Relaxed structures from a DFT study of the gas-phase insertion Pt(CH3)3Cp + SiH2 → Pt(SiH2CH3)(CH3)2Cp

They can include metastable forms and fragments. Learned potentials proposed many of the starting structures.

A free molecule (8 C, 16 H, 1 Pt and 1 Si atoms, singlet), relaxed in ωB97X-D3(BJ):
26
pbc="F F F"
Pt 0.317 0.127 0.341
C -0.211 1.16 2.044
H -0.704 2.118 1.831
H 0.72 1.365 2.597
H -0.873 0.562 2.69
C 0.296 1.951 -0.612
H 0.492 1.809 -1.686
H -0.646 2.508 -0.501
H 1.101 2.568 -0.182
C -2.273 -0.122 -1.9
H -1.823 0.688 -2.495
H -3.357 -0.138 -2.102
H -1.845 -1.075 -2.245
Si -1.932 0.139 -0.075
H -2.569 -0.973 0.694
H -2.599 1.395 0.365
C 0.626 -2.088 -0.173
H -0.229 -2.711 -0.438
C 1.417 -1.317 -1.077
H 1.3 -1.276 -2.159
C 2.468 -0.695 -0.314
H 3.245 -0.046 -0.717
C 2.294 -1.038 1.041
H 2.913 -0.703 1.873
C 1.128 -1.876 1.145
H 0.746 -2.335 2.056

The reactants' complex (8 C, 16 H, 1 Pt and 1 Si atoms, singlet), relaxed in ωB97X-D3(BJ):
26
pbc="F F F"
Pt 0.141 0.124 0.035
C -0.876 1.026 1.594
H -0.166 1.649 2.158
H -1.695 1.656 1.224
H -1.288 0.264 2.271
C -1.153 0.817 -1.423
H -1.704 -0.018 -1.872
H -0.554 1.312 -2.201
H -1.874 1.534 -1.011
C 0.849 2.051 -0.164
H 0.041 2.791 -0.126
H 1.559 2.246 0.653
H 1.368 2.135 -1.131
C 0.426 -2.13 -0.358
H -0.364 -2.796 -0.697
C 0.783 -1.865 1
H 0.257 -2.249 1.872
C 1.915 -0.996 1.006
H 2.432 -0.619 1.887
C 2.272 -0.746 -0.358
H 3.086 -0.102 -0.694
C 1.353 -1.423 -1.199
H 1.359 -1.426 -2.288
Si -2.409 -1.333 0.508
H -3.221 -0.079 0.247
H -2.537 -1.822 -0.934
